Relaxed point defects in CaIrIn2 (Cmcm)

Each is one defect in a periodic cell, named by the atoms that it adds and removes. Nearby atoms may have rearranged, and its site needn't be the most stable one. Unless it was free, the lattice is the bulk crystal's, which may come from another functional.

One In vacancy (Ca12In23Ir12), relaxed in r2SCAN:
47
Lattice="0 10.4915 0 6.4088 -5.2457 7.9841 0 -20.983 -15.9682" pbc="T T T"
Ir 0.014 -12.783 -13.953
In 0.068 -6.756 -12.471
In 2.171 -12.05 -12.369
In 2.194 -19.417 -11.508
In 0.018 -14.174 -11.539
Ir 0.007 -8.167 -10.054
Ca 2.14 -16.405 -9.959
Ca 0.006 -11.142 -10.026
Ir 4.314 -18.689 -9.941
Ir 2.154 -13.41 -9.949
Ca 4.332 -21.667 -9.83
In 4.272 -14.172 -8.376
In 2.116 -8.928 -8.38
Ir 6.316 -22.635 -7.597
In 4.305 -17.293 -7.559
In 2.091 -12.021 -7.543
Ca 6.39 -15.023 -5.963
Ir 4.354 -12.702 -6.04
Ca 4.299 -9.8 -5.981
Ir 2.116 -7.521 -5.996
Ca 2.129 -4.544 -6.004
In 4.248 -6.794 -4.391
In 2.142 -1.543 -4.424
In 4.244 -14.119 -3.616
In 2.089 -8.917 -3.565
In 0.008 -3.677 -3.577
Ca 4.234 -11.135 -1.971
Ir 4.239 -8.19 -1.978
Ca 2.107 -5.888 -1.966
Ir 2.111 -2.917 -1.964
Ca 0.036 -0.657 -1.96
In 6.406 -8.93 -0.406
In 4.28 -3.662 -0.439
In 0.005 6.614 -0.357
In 2.068 1.833 -0.272
In 6.4 -12.036 0.379
In 4.342 -6.748 0.382
In 2.109 -1.535 0.443
Ca 2.081 5.826 1.912
Ir 6.362 -7.528 2.01
Ca 6.381 -4.543 2.025
Ir 4.277 -2.292 1.977
Ca 4.315 0.647 1.99
In 6.394 -1.534 3.588
In 4.281 3.709 3.614
In 4.272 -3.683 4.399
Ir 6.388 -2.854 6.049
